Relaxed surfaces of HfNaAg3Te4 (P-43m)

Miller indices refer to the conventional cell with roughly a = 6.7 Å. A slab's termination, or an adsorbate's site, needn't be the most stable one. Unless it was free, the lattice is the bulk crystal's, which may come from another functional.

A (100) slab (12 Ag, 4 Hf, 4 Na and 16 Te atoms), relaxed in r2SCAN:
36
Lattice="6.6502 0 0 0 13.3004 0 0 0 28.3004" pbc="T T F"
Ag 0.061 0.082 7.915
Na 4.78 8.534 8.706
Te 1.671 1.768 9.237
Te 5.142 5.261 9.195
Te 1.636 8.283 9.213
Te 5.067 11.719 9.249
Hf 0.052 0.105 10.828
Ag 3.348 0.1 10.773
Ag 6.625 3.462 10.779
Hf 0.099 6.708 10.848
Ag 0.193 10.061 10.839
Ag 3.375 6.662 10.881
Te 5.083 1.675 12.351
Te 1.625 5.093 12.448
Te 5.166 8.345 12.393
Te 1.636 11.877 12.433
Ag 0.066 6.729 14.148
Na 3.297 9.965 14.099
Ag 6.584 0.079 14.152
Na 3.353 3.315 14.202
Te 1.484 1.695 15.908
Te 5.014 5.227 15.867
Te 1.567 8.325 15.95
Te 5.025 11.743 15.853
Ag 3.275 0.012 17.419
Hf 6.551 0.057 17.452
Ag 6.458 3.41 17.461
Ag 3.302 6.75 17.528
Hf 6.598 6.755 17.472
Ag 0.025 10.112 17.522
Te 5.014 1.633 19.088
Te 1.583 5.069 19.051
Te 4.98 8.418 19.063
Te 1.508 11.911 19.106
Na 1.871 1.884 19.595
Ag 6.589 6.732 20.385

A (100) slab (6 Ag, 2 Hf, 2 Na and 8 Te atoms), relaxed in r2SCAN with the first 9 atoms held:
18
Lattice="6.6502 0 0 0 6.6502 0 0 0 26.5539" pbc="T T F"
Te 1.579 1.579 10.657
Te 5.072 5.072 10.657
Ag 0 0 12.404
Na 3.325 3.325 12.404
Te 5.072 1.579 14.15
Te 1.579 5.072 14.15
Hf 0 0 15.729
Ag 3.325 0 15.729
Ag 0 3.325 15.729
Te 5.081 1.569 7.508
Te 1.569 5.081 7.508
Ag 3.325 0 8.995
Ag 0 3.325 8.995
Hf 0 0 9.064
Te 1.6 1.6 17.362
Te 5.05 5.05 17.362
Ag 0 0 18.872
Na 3.325 3.325 19.068

A (110) slab (18 Ag, 6 Hf, 6 Na and 24 Te atoms), relaxed in r2SCAN:
54
Lattice="9.4048 0 0 0 13.3004 0 0 0 29.1072" pbc="T T F"
Te 4.519 5.112 7.622
Te 4.886 11.762 7.622
Ag 2.353 6.604 8.08
Ag 7.052 13.255 8.08
Te 2.396 1.457 9.664
Te 7.009 8.107 9.664
Ag 4.365 3.431 9.845
Ag 5.04 10.081 9.845
Hf 4.722 0.06 9.858
Hf 4.683 6.71 9.858
Te 6.86 1.904 9.951
Te 2.545 8.554 9.951
Na 0.107 2.211 11.488
Na 9.298 8.862 11.488
Ag 2.422 0.074 12.126
Te 4.638 5.145 12.124
Ag 6.983 6.725 12.126
Te 4.767 11.796 12.124
Ag 7.027 0.161 12.177
Ag 2.378 6.811 12.177
Te 0.01 5.215 12.273
Te 9.395 11.865 12.273
Hf 0.019 0.065 14.554
Te 2.255 1.637 14.554
Te 7.257 1.729 14.554
Na 4.729 3.396 14.554
Ag 0.097 3.5 14.554
Hf 9.386 6.715 14.554
Te 7.15 8.287 14.554
Te 2.148 8.379 14.554
Na 4.676 10.046 14.554
Ag 9.308 10.15 14.554
Te 0.01 5.215 16.835
Te 9.395 11.865 16.835
Ag 7.027 0.161 16.931
Ag 2.378 6.811 16.931
Ag 2.422 0.074 16.981
Te 4.638 5.145 16.984
Ag 6.983 6.725 16.981
Te 4.767 11.796 16.984
Na 0.107 2.211 17.619
Na 9.298 8.862 17.619
Hf 4.722 0.06 19.249
Te 6.86 1.904 19.156
Hf 4.683 6.71 19.249
Te 2.545 8.554 19.156
Ag 4.365 3.431 19.262
Ag 5.04 10.081 19.262
Te 2.396 1.457 19.443
Te 7.009 8.107 19.443
Ag 2.353 6.604 21.027
Ag 7.052 13.255 21.027
Te 4.519 5.112 21.485
Te 4.886 11.762 21.485

A (311) slab (18 Ag, 6 Hf, 6 Na and 24 Te atoms), relaxed in r2SCAN with the first 23 atoms held:
54
Lattice="9.4048 0 0 4.7024 15.5961 0 0 0 29.0357" pbc="T T F"
Hf 9.405 14.178 12.513
Te 9.405 1.489 12.888
Te 4.702 1.275 12.989
Te 6.935 9.252 13.09
Te 11.875 9.252 13.09
Na 4.702 4.253 13.515
Ag 9.405 4.253 13.515
Ag 7.054 12.052 13.515
Ag 11.756 12.052 13.515
Hf 4.702 9.925 14.518
Te 9.405 12.832 14.893
Te 4.702 12.617 14.994
Te 2.232 4.998 15.095
Te 7.172 4.998 15.095
Na 0 0 15.52
Ag 4.702 0 15.52
Ag 2.351 7.798 15.52
Ag 7.054 7.798 15.52
Hf 9.405 5.671 16.523
Te 4.702 8.579 16.898
Te 9.405 8.364 16.999
Te 2.47 0.745 17.1
Te 6.935 0.745 17.1
Ag 9.403 1.439 7.867
Te 2.344 2.006 9.048
Te 7.057 2.003 9.049
Ag 9.404 12.885 9.904
Ag 2.442 4.504 10.17
Ag 6.957 4.501 10.171
Hf 9.403 2.732 10.464
Te 4.7 5.772 10.685
Te 9.402 5.471 10.955
Te 7.07 13.476 11.097
Te 11.739 13.475 11.097
Ag 2.353 0.666 11.521
Ag 7.052 0.664 11.522
Ag 4.702 7.967 12.145
Na 9.405 7.469 13.337
Na 4.703 5.651 16.938
Na 9.407 11.343 17.486
Ag 4.703 11.36 17.516
Ag 2.361 3.571 17.727
Ag 7.044 3.571 17.727
Hf 4.702 1.334 18.626
Na 9.405 1.561 18.927
Te 9.404 4.559 18.989
Te 6.944 11.971 19.163
Te 11.869 11.971 19.165
Te 4.702 3.959 19.345
Ag 7.091 14.786 19.594
Ag 11.72 14.786 19.595
Hf 4.705 12.77 20.324
Te 9.405 15.568 20.945
Te 4.703 15.262 21.243

A (111) slab (9 Ag, 3 Hf, 3 Na and 12 Te atoms), relaxed in r2SCAN with the first 9 atoms held:
27
Lattice="9.4048 0 0 4.7024 8.1448 0 0 0 24.5987" pbc="T T F"
Na 0 0 11.339
Ag 4.702 0 11.339
Ag 2.351 4.072 11.339
Ag 7.054 4.072 11.339
Te 9.405 5.43 12.154
Te 2.47 1.426 12.348
Te 6.935 1.426 12.348
Te 4.702 5.293 12.348
Hf 4.702 2.715 13.259
Na 4.702 2.715 7.453
Te 0 0 7.603
Ag 9.405 2.555 8.298
Ag 6.915 6.867 8.298
Ag 11.895 6.867 8.298
Te 7.147 4.126 8.541
Te 11.662 4.126 8.541
Te 9.405 8.037 8.541
Hf 9.405 5.43 9.428
Na 9.405 5.43 15.136
Ag 2.369 1.368 15.184
Ag 7.036 1.368 15.184
Ag 4.702 5.41 15.184
Te 4.702 2.715 16.01
Te 9.405 2.595 16.269
Te 6.95 6.847 16.269
Te 11.86 6.847 16.269
Hf 0 0 16.771
